Relaxed structures: I4/mcm Pt3Ge(112) on I-42d ZnGeAs2(110)

2 cells of Pt3Ge(112) on 2 of ZnGeAs2(110), with [1-10] along [1-10]; the film is strained by +2.5% and +0.0% in the plane and −0.7% along its normal. The learned potential PET-MAD placed the film on the substrate, for up to three pairs of terminations. DFT then relaxed up to 6 Å on each side of the interface, with the rest of the substrate held and the rest of the film rigid, and the same atoms of each slab alone.

The interface (48 As, 44 Ge, 60 Pt and 24 Zn atoms), relaxed in r2SCAN+rVV10:
176
Lattice="4.6568 6.5018 0 -9.0777 6.5018 0 0 0 50.4" pbc="T T F"
As -5.522 3.976 6.755
As 1.345 3.976 6.755
As -3.226 7.156 6.989
As 3.641 7.156 6.989
Zn -0.749 3.065 7.528
Zn -2.96 9.567 7.528
Ge -5.356 6.154 7.551
Ge 1.511 6.154 7.551
Zn -4.604 3.311 8.977
Zn 2.263 3.311 8.977
As -2.263 4.05 9.127
Ge -9.039 6.493 9.086
Ge -2.172 6.493 9.086
As -6.753 7.349 9.102
As 0.114 7.349 9.102
As -4.473 10.552 9.127
Ge -1.115 3.236 11.114
As 1.192 4.051 11.089
Zn -5.63 6.501 11.124
Zn 1.238 6.501 11.124
As -3.323 7.297 11.11
As 3.544 7.297 11.11
Ge -3.326 9.738 11.114
As -1.019 10.553 11.089
Zn 0 0 13.108
Ge -4.539 3.251 13.108
Ge 2.328 3.251 13.108
As -2.241 4.062 13.105
Zn -2.21 6.502 13.108
As -6.777 7.317 13.111
As 0.09 7.317 13.111
As -4.452 10.563 13.105
Zn -1.105 3.251 15.107
As -5.672 4.066 15.105
As 1.195 4.066 15.105
Ge -5.644 6.502 15.107
Ge 1.223 6.502 15.107
As -3.347 7.312 15.11
As 3.521 7.312 15.11
Zn -3.316 9.753 15.107
Ge 0 0 17.107
Zn -4.539 3.251 17.107
Zn 2.328 3.251 17.107
As -2.239 4.066 17.109
Ge -2.21 6.502 17.107
As -6.78 7.312 17.104
As 0.087 7.312 17.104
As -4.449 10.568 17.109
As -1.133 0.815 19.104
Ge -1.105 3.251 19.106
As 1.192 4.062 19.109
Zn -5.644 6.502 19.106
Zn 1.223 6.502 19.106
As -3.344 7.317 19.104
Ge -3.316 9.753 19.106
As -1.018 10.563 19.109
Zn 0 0 21.105
Ge -4.539 3.251 21.105
Ge 2.328 3.251 21.105
As -2.241 4.062 21.103
Zn -2.21 6.502 21.105
As -6.777 7.317 21.108
As 0.09 7.317 21.108
As -4.452 10.563 21.103
Zn -1.105 3.251 23.105
As -5.672 4.066 23.102
As 1.195 4.066 23.102
Ge -5.644 6.502 23.105
Ge 1.223 6.502 23.105
As -3.347 7.312 23.107
As 3.521 7.312 23.107
Zn -3.316 9.753 23.105
Zn -4.457 3.235 25.007
Zn 2.315 3.255 25.122
As -2.196 4.085 25.145
Ge -2.212 6.512 25.128
As -6.771 7.319 25.124
As 0.085 7.322 25.082
As -4.472 10.549 25.096
Ge -4.413 12.992 25.1
As -1.037 10.519 26.918
Zn 1.204 6.443 27.039
As -1.18 0.847 27.055
Zn -5.576 6.426 27.062
Ge -3.314 9.707 27.07
Ge -1.169 3.275 27.213
As 1.141 4.034 27.157
As -3.282 7.229 27.238
Ge 0.002 9.573 28.849
As -4.392 10.874 28.936
Zn 0.093 0.368 29.042
As -0.026 7.148 29.05
As -6.627 6.934 29.244
Ge 2.33 3.915 29.253
As -2.433 4 29.294
Pt -2.296 6.408 29.322
Zn -4.247 7.58 30.219
Ge 2.771 7.169 30.588
Ge -1.455 10.278 30.688
Pt -6.393 8.731 30.863
Pt -3.896 10.071 31.187
Pt -3.827 5.137 31.443
Pt 0.446 6.767 31.404
Pt -2.016 2.976 31.462
Pt 2.482 4.892 31.534
Pt 0.27 1.401 31.584
Pt -6.541 5.995 31.563
Pt -2.011 7.981 31.559
Pt 0.097 4.206 32.731
Ge -1.766 5.751 32.733
Ge -4.113 12.093 32.715
Pt -4.44 7.517 32.773
Ge 0.705 8.753 32.901
Pt -1.237 10.25 33.155
Pt 2.911 7.056 33.284
Ge -6.305 8.962 33.281
Pt -3.971 9.93 34.103
Pt 0.617 1.891 34.238
Pt -3.763 5.193 34.227
Pt 0.357 6.568 34.244
Pt -1.942 3.151 34.278
Pt 2.397 4.587 34.336
Pt -6.404 6.352 34.299
Pt -2.16 7.791 34.324
Pt -4.288 12.37 35.296
Pt 0.167 9.138 35.385
Ge 0.326 3.988 35.568
Ge -4.179 7.194 35.623
Ge -1.827 10.569 35.677
Ge 2.812 7.274 35.815
Pt -1.594 5.511 35.957
Pt -6.133 8.761 35.957
Pt 0.349 1.659 37.011
Pt -2.193 2.912 37.011
Pt -4.189 4.91 37.011
Pt 2.677 4.903 37.013
Pt -6.731 6.162 37.011
Pt 0.68 6.904 37.01
Pt -1.862 8.154 37.013
Pt -3.858 10.155 37.01
Pt 0.078 4.303 38.067
Pt -4.461 7.554 38.067
Ge -1.925 5.751 38.425
Ge -6.464 9.002 38.425
Ge 0.426 8.977 38.377
Ge -4.112 12.228 38.377
Pt 2.949 7.17 38.875
Pt -1.59 10.421 38.875
Pt -1.967 3.343 39.737
Pt -6.506 6.594 39.737
Pt 0.322 6.558 39.731
Pt -4.217 9.809 39.731
Pt 0.613 2.059 39.804
Pt 2.374 4.539 39.808
Pt -3.926 5.31 39.804
Pt -2.165 7.79 39.808
Ge 0.092 4.296 40.773
Ge -4.447 7.547 40.773
Pt 0.229 9.124 40.784
Pt -4.309 12.375 40.784
Ge 2.745 7.329 41.382
Ge -1.794 10.58 41.382
Pt -1.796 5.66 41.674
Pt -6.335 8.911 41.674
Pt 0.21 1.581 42.533
Pt -2.207 3.004 42.523
Pt -4.329 4.832 42.533
Pt 2.711 5.073 42.533
Pt -6.746 6.255 42.523
Pt 0.588 6.903 42.516
Pt -1.828 8.324 42.533
Pt -3.951 10.154 42.516
Pt 0.255 4.191 43.072
Pt -4.284 7.442 43.072
Ge 0.247 9.115 43.615
Ge -4.292 12.366 43.615

The strained slab of I4/mcm Pt3Ge(112) alone (20 Ge and 60 Pt atoms), relaxed in r2SCAN+rVV10:
80
Lattice="4.6568 6.5018 0 -9.0777 6.5018 0 0 0 26.88" pbc="T T F"
Ge 2.935 7.247 6.884
Ge -1.604 10.498 6.884
Pt -1.699 5.648 7.396
Pt -6.238 8.899 7.396
Pt 0.362 1.54 7.923
Pt -4.177 4.791 7.923
Pt 2.854 5.019 7.923
Pt -1.685 8.27 7.923
Pt -2.068 2.953 7.952
Pt -6.607 6.204 7.952
Pt 0.733 6.864 7.952
Pt -3.806 10.115 7.952
Pt 0.325 4.198 8.723
Pt -4.214 7.449 8.723
Ge 0.418 9.05 9.069
Ge -4.121 12.301 9.069
Ge -1.556 5.542 9.699
Ge -6.095 8.793 9.699
Pt 2.938 7.245 9.791
Pt -1.601 10.495 9.791
Pt 0.693 2.064 10.621
Pt 2.467 4.534 10.62
Pt -3.846 5.315 10.621
Pt -2.072 7.784 10.62
Pt -1.781 3.308 10.711
Pt 0.49 6.473 10.709
Pt -6.32 6.559 10.711
Pt -4.049 9.724 10.709
Pt 0.303 9.128 11.561
Pt -4.236 12.379 11.561
Ge 0.462 4.101 12.004
Ge -4.076 7.352 12.004
Ge 2.89 7.281 12.27
Ge -1.649 10.532 12.27
Pt -1.581 5.563 12.355
Pt -6.12 8.814 12.355
Pt 0.363 1.712 13.409
Pt -2.179 2.964 13.409
Pt -4.176 4.962 13.409
Pt 2.69 4.956 13.411
Pt -6.718 6.215 13.409
Pt 0.694 6.957 13.407
Pt -1.849 8.207 13.411
Pt -3.845 10.208 13.407
Pt 0.091 4.356 14.464
Pt -4.447 7.607 14.464
Ge -1.912 5.803 14.822
Ge 0.44 9.03 14.775
Ge -6.451 9.054 14.822
Ge -4.099 12.281 14.775
Pt 2.962 7.223 15.272
Pt -1.577 10.474 15.272
Pt -1.954 3.396 16.135
Pt -6.492 6.647 16.135
Pt 0.336 6.611 16.129
Pt -4.203 9.861 16.129
Pt 0.626 2.112 16.202
Pt 2.388 4.592 16.205
Pt -3.913 5.362 16.202
Pt -2.151 7.843 16.205
Ge 0.105 4.349 17.171
Ge -4.433 7.6 17.171
Pt 0.243 9.177 17.182
Pt -4.296 12.428 17.182
Ge 2.759 7.382 17.779
Ge -1.78 10.633 17.779
Pt -1.783 5.713 18.071
Pt -6.322 8.964 18.071
Pt 0.223 1.633 18.931
Pt -2.194 3.057 18.921
Pt -4.316 4.884 18.931
Pt 2.724 5.126 18.931
Pt -6.733 6.308 18.921
Pt 0.602 6.956 18.914
Pt -1.815 8.377 18.931
Pt -3.937 10.207 18.914
Pt 0.268 4.244 19.47
Pt -4.271 7.495 19.47
Ge 0.26 9.168 20.012
Ge -4.279 12.419 20.012

The interface (48 As, 44 Ge, 60 Pt and 24 Zn atoms), relaxed in r2SCAN+rVV10:
176
Lattice="4.6568 6.5018 0 -9.0777 6.5018 0 0 0 50.4" pbc="T T F"
As -5.522 3.976 6.585
As 1.345 3.976 6.585
As -3.226 7.156 6.818
As 3.641 7.156 6.818
Zn -0.749 3.065 7.357
Ge -5.356 6.154 7.381
Ge 1.511 6.154 7.381
Zn -2.96 9.567 7.357
Zn -4.604 3.311 8.806
Zn 2.263 3.311 8.806
Ge -9.039 6.493 8.915
Ge -2.172 6.493 8.915
As -6.753 7.349 8.931
As 0.114 7.349 8.931
As -2.263 4.05 8.956
As -4.473 10.552 8.956
Ge -1.115 3.236 10.943
As 1.192 4.051 10.919
As -3.323 7.297 10.939
As 3.544 7.297 10.939
Ge -3.326 9.738 10.943
As -1.019 10.553 10.919
Zn -5.63 6.501 10.953
Zn 1.238 6.501 10.953
Zn 0 0 12.937
Ge -4.539 3.251 12.937
Ge 2.328 3.251 12.937
As -2.241 4.062 12.935
Zn -2.21 6.502 12.937
As -6.777 7.317 12.94
As 0.09 7.317 12.94
As -4.452 10.563 12.935
Zn -1.105 3.251 14.937
As -5.672 4.066 14.934
As 1.195 4.066 14.934
Ge -5.644 6.502 14.937
Ge 1.223 6.502 14.937
As -3.347 7.312 14.939
As 3.521 7.312 14.939
Zn -3.316 9.753 14.937
Ge 0 0 16.936
Zn -4.539 3.251 16.936
Zn 2.328 3.251 16.936
As -2.239 4.066 16.938
Ge -2.21 6.502 16.936
As -6.78 7.312 16.933
As 0.087 7.312 16.933
As -4.449 10.568 16.938
As -1.133 0.815 18.933
Ge -1.105 3.251 18.935
As 1.192 4.062 18.938
Zn -5.644 6.502 18.935
Zn 1.223 6.502 18.935
As -3.344 7.317 18.933
Ge -3.316 9.753 18.935
As -1.018 10.563 18.938
Zn 0 0 20.935
Ge -4.539 3.251 20.935
Ge 2.328 3.251 20.935
As -2.241 4.062 20.932
Zn -2.21 6.502 20.935
As -6.777 7.317 20.937
As 0.09 7.317 20.937
As -4.452 10.563 20.932
Zn -1.105 3.251 22.934
As -5.672 4.066 22.931
As 1.195 4.066 22.931
Ge -5.644 6.502 22.934
Ge 1.223 6.502 22.934
As -3.347 7.312 22.936
As 3.521 7.312 22.936
Zn -3.316 9.753 22.934
Zn -4.5 3.27 24.898
Ge -9.047 6.525 24.906
As 0.069 7.324 24.908
Zn -6.761 9.729 24.931
As -4.481 10.588 24.897
As -2.208 4.082 24.994
Ge -2.238 6.516 24.975
As -6.74 7.303 24.966
Zn 1.288 6.264 26.688
As -5.701 4.122 26.838
As 3.462 7.339 26.839
Ge -3.329 9.811 26.889
Ge -1.105 3.294 27.044
As 1.243 3.885 27.032
Zn -5.62 6.541 27.043
As -3.311 7.357 27.036
Ge 0.282 9.565 28.519
Zn -8.846 6.694 28.593
As 0.298 7.052 28.803
As -4.561 10.328 28.977
As -2.259 4.106 29.145
Zn -2.103 6.655 29.117
Ge 2.154 3.08 29.215
As -6.592 7.189 29.192
Pt -0.471 8.713 30.617
Pt 1.603 6.645 30.742
Pt -4.858 12.086 30.666
Pt -3.051 9.844 30.76
Pt -2.475 2.862 31.279
Pt -6.927 6.111 31.354
Ge 1.679 4.313 31.469
Ge -5.222 4.482 31.599
Ge -2.899 7.546 31.579
Ge -0.637 1.373 31.655
Pt -0.617 6.59 32.354
Pt -5.194 9.899 32.396
Pt -3.112 5.223 32.691
Pt -0.434 3.925 32.9
Pt -7.604 8.475 32.855
Pt -4.988 7.23 32.989
Pt 1.977 7.361 33.254
Pt -0.053 9.239 33.299
Pt -2.566 10.617 33.27
Pt -4.621 12.529 33.295
Pt 1.994 4.705 34.074
Pt -2.511 7.961 34.072
Ge -2.548 3.368 34.366
Ge -7.097 6.522 34.387
Pt -5.162 4.997 34.85
Ge -0.558 6.543 34.752
Ge -5.138 9.789 34.795
Pt -0.671 1.773 34.854
Pt -0.138 4.333 35.821
Pt -2.672 5.556 35.761
Pt -4.668 7.566 35.826
Pt -7.238 8.795 35.789
Pt 1.594 6.891 35.898
Pt -0.469 8.856 35.942
Pt -2.949 10.138 35.899
Pt -5.003 12.112 35.936
Pt -2.474 2.955 36.906
Pt -7.013 6.206 36.906
Ge 1.835 4.782 37.216
Ge -2.704 8.033 37.216
Ge -0.471 1.507 37.264
Ge -5.01 4.758 37.264
Pt -0.692 6.588 37.567
Pt -5.231 9.839 37.567
Pt -0.424 3.944 38.623
Pt -2.967 5.194 38.619
Pt -4.963 7.195 38.623
Pt 1.903 7.189 38.62
Pt -7.506 8.445 38.619
Pt -0.094 9.187 38.621
Pt -2.636 10.44 38.62
Pt -4.633 12.438 38.621
Pt 2.162 4.599 39.639
Pt -2.377 7.85 39.639
Ge -0.749 5.951 40.082
Ge -5.287 9.202 40.082
Ge -3.001 3.355 40.338
Ge -7.54 6.606 40.338
Pt -1.069 1.886 40.45
Pt -5.608 5.137 40.45
Pt 4.09 5.725 41.239
Pt 1.284 6.673 41.178
Pt -0.449 8.976 41.239
Pt -3.254 9.924 41.178
Pt 1.594 2.505 41.351
Pt -2.945 5.756 41.351
Pt -0.334 4.32 42.106
Pt -4.873 7.571 42.106
Pt -2.877 3.547 42.833
Pt -7.415 6.798 42.833
Ge -0.957 1.995 42.943
Ge -5.496 5.246 42.943
Pt -1.06 6.874 42.914
Pt -5.599 10.125 42.914
Ge 1.652 5.145 43.237
Ge -2.887 8.396 43.237
Pt 1.431 7.543 43.747
Pt -3.108 10.794 43.747
Pt 3.904 6.232 43.816
Pt -0.635 9.483 43.816

The strained slab of I4/mcm Pt3Ge(112) alone (20 Ge and 60 Pt atoms), relaxed in r2SCAN+rVV10:
80
Lattice="4.6568 6.5018 0 -9.0777 6.5018 0 0 0 26.88" pbc="T T F"
Pt 2.186 6.057 6.967
Pt -2.206 9.498 6.964
Pt -4.102 11.669 7.076
Pt 0.312 7.991 7.161
Ge -4.397 3.922 7.325
Ge -0.565 1.032 7.435
Pt -6.142 5.559 7.427
Pt -4.837 9.18 7.648
Ge -2.023 7.254 7.743
Ge 2.177 3.871 7.891
Pt -0.399 5.404 7.863
Pt -1.966 2.951 7.955
Pt -7.315 7.855 8.132
Pt -3.042 5.294 8.92
Pt -4.93 7.134 9.308
Pt 0.324 3.359 9.434
Pt 1.909 7.117 9.405
Pt -2.637 10.449 9.381
Pt -4.427 12.615 9.504
Pt 0.119 9.248 9.585
Ge -0.228 6.282 10.214
Pt -2.168 7.76 10.243
Ge -4.714 9.502 10.187
Pt 2.52 4.556 10.331
Ge -2.397 3.498 10.562
Ge -7.038 6.831 10.574
Pt -0.861 1.623 11.046
Pt -5.329 4.964 10.955
Pt -0.264 4.495 11.913
Pt -7.358 8.897 11.95
Pt -2.818 5.625 11.959
Pt -4.751 7.713 12.013
Pt -3.036 10.161 12.047
Pt 1.478 6.873 12.074
Pt -4.955 12.137 12.147
Pt -0.51 8.921 12.161
Pt -2.487 2.975 13.054
Pt -7.026 6.226 13.054
Ge -0.484 1.528 13.412
Ge -5.023 4.778 13.412
Ge 1.821 4.803 13.364
Ge -2.718 8.053 13.364
Pt -0.706 6.608 13.715
Pt -5.245 9.859 13.715
Pt -0.438 3.965 14.771
Pt -2.981 5.215 14.767
Pt -4.977 7.216 14.771
Pt 1.889 7.209 14.768
Pt -7.519 8.465 14.767
Pt -0.107 9.207 14.769
Pt -2.65 10.46 14.768
Pt -4.646 12.458 14.769
Pt 2.148 4.619 15.787
Pt -2.39 7.87 15.787
Ge -0.762 5.971 16.23
Ge -5.301 9.222 16.23
Ge -3.015 3.376 16.486
Ge -7.554 6.627 16.486
Pt -1.082 1.906 16.598
Pt -5.621 5.157 16.598
Pt 1.271 6.693 17.326
Pt -3.268 9.944 17.326
Pt 4.076 5.745 17.387
Pt -0.463 8.996 17.387
Pt 1.581 2.525 17.499
Pt -2.958 5.776 17.499
Pt -0.348 4.34 18.254
Pt -4.887 7.591 18.254
Pt -2.89 3.568 18.981
Pt -7.429 6.819 18.981
Ge -0.971 2.015 19.091
Ge -5.51 5.266 19.091
Pt -1.074 6.894 19.062
Pt -5.612 10.145 19.062
Ge 1.638 5.165 19.385
Ge -2.901 8.416 19.385
Pt 1.417 7.564 19.895
Pt -3.122 10.815 19.895
Pt 3.89 6.252 19.964
Pt -0.649 9.503 19.964

The interface (48 As, 44 Ge, 60 Pt and 24 Zn atoms), relaxed in r2SCAN+rVV10:
176
Lattice="4.6568 6.5018 0 -9.0777 6.5018 0 0 0 50.4" pbc="T T F"
As -5.522 3.976 6.893
As 1.345 3.976 6.893
As -3.226 7.156 7.127
As 3.641 7.156 7.127
Zn -0.749 3.065 7.666
Ge -5.356 6.154 7.689
Ge 1.511 6.154 7.689
Zn -2.96 9.567 7.666
Zn -4.604 3.311 9.115
Zn 2.263 3.311 9.115
Ge -9.039 6.493 9.224
Ge -2.172 6.493 9.224
As -6.753 7.349 9.24
As 0.114 7.349 9.24
As -2.263 4.05 9.264
As -4.473 10.552 9.264
As 1.192 4.051 11.227
As -3.323 7.297 11.248
As 3.544 7.297 11.248
As -1.019 10.553 11.227
Ge -1.115 3.236 11.252
Zn -5.63 6.501 11.262
Zn 1.238 6.501 11.262
Ge -3.326 9.738 11.252
Zn 0 0 13.246
Ge -4.539 3.251 13.246
Ge 2.328 3.251 13.246
As -2.241 4.062 13.243
Zn -2.21 6.502 13.246
As -6.777 7.317 13.248
As 0.09 7.317 13.248
As -4.452 10.563 13.243
Zn -1.105 3.251 15.245
As -5.672 4.066 15.243
As 1.195 4.066 15.243
Ge -5.644 6.502 15.245
Ge 1.223 6.502 15.245
As -3.347 7.312 15.248
As 3.521 7.312 15.248
Zn -3.316 9.753 15.245
Ge 0 0 17.245
Zn -4.539 3.251 17.245
Zn 2.328 3.251 17.245
As -2.239 4.066 17.247
Ge -2.21 6.502 17.245
As -6.78 7.312 17.242
As 0.087 7.312 17.242
As -4.449 10.568 17.247
As -1.133 0.815 19.241
Ge -1.105 3.251 19.244
As 1.192 4.062 19.247
Zn -5.644 6.502 19.244
Zn 1.223 6.502 19.244
As -3.344 7.317 19.241
Ge -3.316 9.753 19.244
As -1.018 10.563 19.247
Zn 0 0 21.243
Ge -4.539 3.251 21.243
Ge 2.328 3.251 21.243
As -2.241 4.062 21.241
Zn -2.21 6.502 21.243
As -6.777 7.317 21.246
As 0.09 7.317 21.246
As -4.452 10.563 21.241
Zn -1.105 3.251 23.243
As -5.672 4.066 23.24
As 1.195 4.066 23.24
Ge -5.644 6.502 23.243
Ge 1.223 6.502 23.243
As -3.347 7.312 23.245
As 3.521 7.312 23.245
Zn -3.316 9.753 23.243
As -2.264 4.061 25.165
As -6.789 7.331 25.199
As 0.056 7.339 25.188
As -4.472 10.578 25.184
Zn -4.572 3.28 25.319
Zn 2.304 3.276 25.316
Ge -2.226 6.49 25.272
Ge 4.646 6.507 25.286
Zn 1.257 6.423 27.034
Ge -1.04 3.247 27.085
Zn -5.598 6.429 27.078
Ge -3.254 9.736 27.095
As -3.327 7.306 27.328
As 3.511 7.302 27.34
As 1.248 4.039 27.41
As -0.98 10.522 27.418
As -2.335 4.203 28.892
As -6.959 7.333 28.881
As 0.093 7.38 28.994
As -4.535 10.556 29.012
Zn -2.358 6.588 29.595
Zn -0.112 0.197 29.654
Ge 2.202 3.161 29.687
Ge -4.565 3.315 29.688
Ge -1.266 3.326 30.832
Ge 1.431 6.44 30.766
Ge -5.767 6.614 30.815
Ge -3.19 9.561 30.775
Pt 3.441 4.987 31.314
Pt -1.135 8.114 31.263
Pt 0.823 4.196 31.681
Pt -5.934 4.366 31.698
Pt -3.743 7.417 31.845
Pt -1.379 1.159 31.87
Pt -1.654 5.491 32.048
Pt -3.461 3.022 32.06
Pt -7.946 6.311 32.063
Pt -6.151 8.812 32.065
Pt 0.714 6.826 33.068
Pt -3.79 10.142 33.061
Ge 0.865 1.885 33.312
Ge -3.682 5.096 33.328
Pt -1.131 3.292 33.702
Ge 3.33 4.994 33.747
Pt -5.677 6.504 33.687
Ge -1.214 8.255 33.69
Pt 1.133 4.634 34.734
Pt 2.95 7.197 34.74
Pt -3.403 7.904 34.736
Pt -1.575 10.431 34.737
Pt -3.687 2.654 34.817
Pt -8.208 5.887 34.828
Pt -1.35 5.903 34.821
Pt -5.899 9.125 34.825
Pt 0.564 2.046 35.783
Pt -3.973 5.316 35.794
Ge 0.913 6.726 36.131
Ge -3.626 9.977 36.131
Ge -1.439 3.499 36.179
Ge -5.977 6.75 36.179
Pt 3.44 4.921 36.482
Pt -1.099 8.172 36.482
Pt -3.481 3.063 37.535
Pt 0.845 4.32 37.535
Pt -1.698 5.572 37.536
Pt -8.02 6.314 37.535
Pt -3.694 7.571 37.535
Pt 3.172 7.564 37.538
Pt -6.236 8.823 37.536
Pt -1.367 10.815 37.538
Pt 0.573 6.964 38.592
Pt -3.966 10.215 38.592
Ge 0.632 2.008 38.719
Ge -3.907 5.259 38.719
Ge 3.088 5.193 38.925
Ge -1.45 8.444 38.925
Pt -1.319 3.412 39.506
Pt -5.857 6.663 39.506
Pt -1.492 6.064 40.22
Pt 0.76 9.224 40.218
Pt -6.031 9.315 40.22
Pt -3.779 12.475 40.218
Pt 1.062 4.725 40.279
Pt 2.854 7.255 40.287
Pt -3.476 7.976 40.279
Pt -1.685 10.506 40.287
Pt 0.609 2.036 41.212
Pt -3.93 5.287 41.212
Ge 0.588 6.959 41.238
Ge -3.951 10.21 41.238
Ge -1.363 3.451 42.057
Pt 3.231 5.08 42.135
Ge -5.902 6.702 42.057
Pt -1.308 8.331 42.135
Pt -1.501 1.181 42.939
Pt -3.628 3.106 42.908
Pt 0.744 4.312 42.94
Pt -6.04 4.432 42.939
Pt -1.766 5.707 42.912
Pt -8.167 6.357 42.908
Pt -3.794 7.563 42.94
Pt -6.305 8.958 42.912
Pt 0.675 6.908 43.529
Pt -3.864 10.159 43.529

The strained slab of I4/mcm Pt3Ge(112) alone (20 Ge and 60 Pt atoms), relaxed in r2SCAN+rVV10:
80
Lattice="4.6568 6.5018 0 -9.0777 6.5018 0 0 0 25.92" pbc="T T F"
Ge -3.003 9.527 6.548
Ge 1.516 6.291 6.557
Ge -1.197 3.315 6.756
Ge -5.738 6.568 6.758
Pt 3.48 4.883 7.18
Pt -1.046 8.125 7.177
Pt -1.354 1.067 7.8
Pt 0.881 4.188 7.799
Pt -5.893 4.316 7.799
Pt -3.656 7.438 7.799
Pt -3.421 2.966 7.856
Pt -1.583 5.532 7.859
Pt -7.962 6.217 7.856
Pt -6.122 8.786 7.858
Pt 0.787 6.813 8.916
Pt -3.754 10.065 8.902
Ge 0.89 1.82 9.077
Ge -3.65 5.071 9.075
Pt -1.129 3.265 9.516
Pt -5.668 6.517 9.516
Ge 3.383 4.955 9.571
Ge -1.156 8.206 9.568
Pt -3.641 2.646 10.642
Pt 1.171 4.613 10.595
Pt -1.349 5.844 10.644
Pt -8.18 5.894 10.642
Pt 2.992 7.158 10.598
Pt -3.367 7.866 10.593
Pt -5.885 9.096 10.643
Pt -1.549 10.408 10.595
Pt 0.6 2.027 11.588
Pt -3.94 5.279 11.588
Ge -1.397 3.465 12.006
Ge -5.936 6.715 12.006
Ge 0.954 6.691 11.959
Ge -3.585 9.942 11.959
Pt 3.481 4.886 12.31
Pt -1.058 8.137 12.31
Pt -3.44 3.028 13.362
Pt 0.886 4.285 13.363
Pt -1.656 5.538 13.364
Pt -7.979 6.279 13.362
Pt -3.653 7.536 13.363
Pt 3.213 7.529 13.366
Pt -6.195 8.788 13.364
Pt -1.326 10.78 13.366
Pt 0.615 6.929 14.419
Pt -3.924 10.18 14.419
Ge 0.673 1.974 14.547
Ge -3.866 5.224 14.547
Ge 3.13 5.158 14.753
Ge -1.409 8.409 14.753
Pt -1.277 3.377 15.334
Pt -5.816 6.628 15.334
Pt -1.451 6.029 16.048
Pt 0.801 9.19 16.045
Pt -5.99 9.28 16.048
Pt -3.738 12.44 16.045
Pt 1.104 4.69 16.106
Pt 2.895 7.221 16.115
Pt -3.435 7.941 16.106
Pt -1.644 10.471 16.115
Pt 0.65 2.002 17.04
Pt -3.889 5.252 17.04
Ge 0.629 6.924 17.066
Ge -3.909 10.175 17.066
Ge -1.322 3.416 17.884
Ge -5.861 6.667 17.884
Pt 3.272 5.045 17.963
Pt -1.267 8.296 17.963
Pt -3.587 3.071 18.735
Pt -1.725 5.672 18.739
Pt -8.126 6.322 18.735
Pt -6.264 8.923 18.739
Pt -1.46 1.147 18.767
Pt 0.786 4.277 18.767
Pt -5.999 4.397 18.767
Pt -3.753 7.528 18.767
Pt 0.717 6.873 19.357
Pt -3.822 10.124 19.357
